Relaxed surfaces of La3Ge5 (Fdd2)

Miller indices refer to the conventional cell with roughly a = 6.1 Å, b = 18.2 Å, c = 14.3 Å. A slab's termination, or an adsorbate's site, needn't be the most stable one. Unless it was free, the lattice is the bulk crystal's, which may come from another functional.

A (021) slab (30 Ge and 18 La atoms), relaxed in r2SCAN with the first 19 atoms held:
48
Lattice="6.1106 0 0 -3.0553 17.0399 0 0 0 26.7994" pbc="T T F"
Ge 1.659 5.065 11.268
Ge -1.398 16.522 11.267
Ge 3.187 9.066 11.676
La 4.553 6.241 11.88
Ge 1.398 7.279 12.406
La -0.03 10.12 12.48
Ge 1.528 13.081 12.587
La -1.528 13.897 13.105
Ge 2.925 11.037 13.195
Ge 2.924 16.621 13.196
Ge 4.452 3.582 13.604
La 3.085 0.757 13.808
Ge 0.13 1.794 14.334
La 1.557 4.636 14.408
Ge 0 7.597 14.515
La 3.055 8.412 15.033
Ge 4.713 5.553 15.123
Ge -1.396 11.137 15.124
Ge 0.131 15.137 15.532
Ge -0.018 2.882 7.945
La 1.487 0.219 8.217
Ge 4.468 1.014 8.549
La 3.008 3.962 8.626
Ge 4.393 6.828 8.848
Ge -0.031 5.069 9.13
La 1.383 7.858 9.302
Ge 0.018 10.635 9.317
Ge -1.53 14.545 9.728
La 3.137 11.639 9.988
Ge 0.226 12.791 10.37
Ge 3.088 1.521 10.64
La 1.599 15.584 10.586
La 0.007 2.342 11.194
La 1.527 12.341 15.722
Ge -1.688 13.386 16.199
La 2.982 16.215 16.39
Ge 1.393 2.081 16.491
Ge 2.868 0.104 17.027
La 4.484 2.907 16.95
Ge 3.099 5.785 17.159
Ge 1.567 9.688 17.543
La 0.165 6.983 17.558
Ge 3.418 7.989 18.21
La -1.434 10.776 18.214
Ge 3.216 13.576 18.454
Ge 4.399 0.398 18.837
La 0.15 14.554 18.761
Ge 1.534 11.764 18.915

A (010) slab (20 Ge and 12 La atoms), relaxed in r2SCAN with the first 16 atoms held:
32
Lattice="6.1106 0 0 -3.0553 7.192 0 0 0 32.5273" pbc="T T F"
Ge 0 6.219 12.388
La 3.055 7.186 12.388
Ge 4.452 2.342 13.771
La 1.557 3.662 13.885
Ge -1.398 4.82 13.997
Ge 0.13 1.224 15.346
La 3.085 0.066 15.458
Ge 2.924 5.938 15.572
Ge 1.528 2.623 16.955
La 4.583 3.59 16.955
Ge 0.131 5.938 18.339
La 6.081 0.066 18.453
Ge 2.925 1.224 18.565
Ge -1.658 4.82 19.914
La 1.498 3.662 20.026
Ge 4.714 2.342 20.14
Ge 4.541 2.615 7.896
La 1.551 3.484 7.96
Ge 3.098 5.925 9.141
Ge -0.096 1.217 9.307
La 3.02 0.083 9.375
Ge 1.424 4.807 10.798
La -1.548 3.667 10.889
Ge 1.621 2.321 11.014
Ge 3.022 6.167 21.531
La -0.032 7.184 21.485
Ge 1.456 2.342 22.969
La -1.504 3.66 23.026
Ge 1.645 4.808 23.242
Ge 3.307 1.264 24.441
La 0.08 0.061 24.466
Ge -0.109 6.04 24.567

A (012) slab (40 Ge and 24 La atoms), relaxed in r2SCAN with the first 33 atoms held:
64
Lattice="6.1106 0 0 -3.0553 19.6354 0 0 0 30.7538" pbc="T T F"
Ge 1.528 1.979 11.935
Ge 3.187 10.406 12.18
La 3.085 13.571 12.353
La 4.583 2.333 12.834
Ge 1.659 18.549 12.839
Ge 4.713 5.536 12.895
Ge 0.13 14.099 13.389
La -0.03 10.784 13.45
Ge 0 7.547 13.608
Ge -1.659 15.974 13.853
La -1.557 19.138 14.026
Ge 2.924 4.481 14.512
La 3.055 7.901 14.507
Ge 2.925 11.104 14.569
Ge 4.453 0.031 15.063
La 1.557 16.351 15.123
Ge 1.528 13.114 15.281
Ge 0.131 1.906 15.526
La 0.03 5.07 15.699
Ge -1.396 10.048 16.185
La -1.528 13.468 16.18
Ge -1.398 16.671 16.242
Ge 3.185 5.599 16.736
La 3.025 2.283 16.796
Ge 0 18.681 16.954
Ge 1.396 7.473 17.199
La 1.498 10.638 17.372
Ge -0.13 2.603 17.915
Ge 2.924 15.616 17.858
La 3.055 19.035 17.853
Ge -1.658 11.166 18.409
La 4.613 7.851 18.469
Ge 4.583 4.613 18.627
Ge 0.091 1.988 7.844
La 3.121 2.261 8.874
Ge 0.058 18.705 9.001
Ge 1.567 7.553 9.592
La 3.103 19.297 9.95
Ge 0.125 2.925 10.025
Ge 4.52 4.747 10.527
La 4.63 7.86 10.592
La 0.036 16.409 11.143
Ge 3.092 0.125 11.171
Ge -0.029 13.209 11.182
La 1.567 5.211 11.716
Ge 1.477 8.558 11.737
Ge 3.111 16.756 11.9
Ge 0.112 13.024 18.9
La 0.051 16.195 19.02
Ge 1.601 1.597 19.506
La 1.554 4.916 19.514
Ge 1.523 8.176 19.63
La 3.058 13.426 20.124
Ge 3.268 16.78 20.058
Ge 3.163 10.03 20.361
Ge 1.427 18.507 20.557
La 4.598 2.098 20.871
La 0.048 10.606 20.997
Ge 0.021 13.716 21.323
Ge 1.482 2.705 21.681
La -1.518 19.109 21.872
Ge -1.613 15.588 21.994
La 1.478 16.225 22.685
Ge 1.616 19.223 22.903

A (100) slab (40 Ge and 24 La atoms), relaxed in r2SCAN:
64
Lattice="11.6268 0 0 2.7291 11.3019 0 0 0 26.5959" pbc="T T F"
Ge 5.331 10.299 7.917
Ge 9.101 0.936 8
Ge 7.479 2.712 8.032
La 3.847 7.628 8.025
La 5.839 0.028 8.097
La 10.533 3.715 8.112
Ge 12.326 6.337 8.063
Ge 7.085 8.603 8.188
Ge 12.774 8.484 9.117
Ge 1.641 2.918 9.289
Ge 6.469 6.421 9.281
Ge 3.132 0.943 9.463
La 4.833 3.683 9.49
La 9.645 7.509 9.48
Ge 11.118 10.314 9.501
La 2.729 11.284 9.495
Ge 9.662 4.66 10.875
Ge 4.5 6.556 10.898
La 8.27 1.837 11.05
La 1.4 5.649 11.007
Ge 5.136 0.766 11.058
Ge 3.001 8.529 11.061
La 6.108 9.366 11.085
Ge 11.43 2.889 11.163
Ge 8.885 8.602 12.348
Ge 5.626 2.857 12.387
Ge 11.017 0.783 12.497
La 7.178 5.656 12.49
La 11.963 9.363 12.481
La 2.451 1.86 12.562
Ge 3.917 4.647 12.62
Ge 10.296 6.542 12.587
Ge 8.932 0.891 14.009
La 3.815 7.511 14.034
Ge 5.282 10.298 13.976
La 5.814 0.005 14.106
La 10.599 3.712 14.115
Ge 12.382 6.434 14.098
Ge 7.52 2.951 14.248
Ge 6.991 8.508 14.209
Ge 12.794 8.54 15.433
Ge 1.636 2.878 15.535
La 4.743 3.715 15.511
Ge 6.5 6.416 15.538
La 9.635 7.488 15.546
La 2.765 11.3 15.589
Ge 3.135 0.905 15.698
Ge 11.027 10.311 15.721
La 8.28 1.858 17.116
Ge 9.754 4.663 17.095
La 1.364 5.633 17.101
Ge 4.497 6.594 17.133
La 6.197 9.334 17.106
Ge 5.104 0.77 17.315
Ge 3.006 8.569 17.307
Ge 11.409 2.833 17.479
Ge 5.721 2.952 18.408
Ge 10.961 0.686 18.533
La 7.204 5.679 18.499
La 11.897 9.366 18.484
La 2.482 1.977 18.571
Ge 10.466 6.587 18.596
Ge 8.843 8.363 18.564
Ge 3.967 4.648 18.679
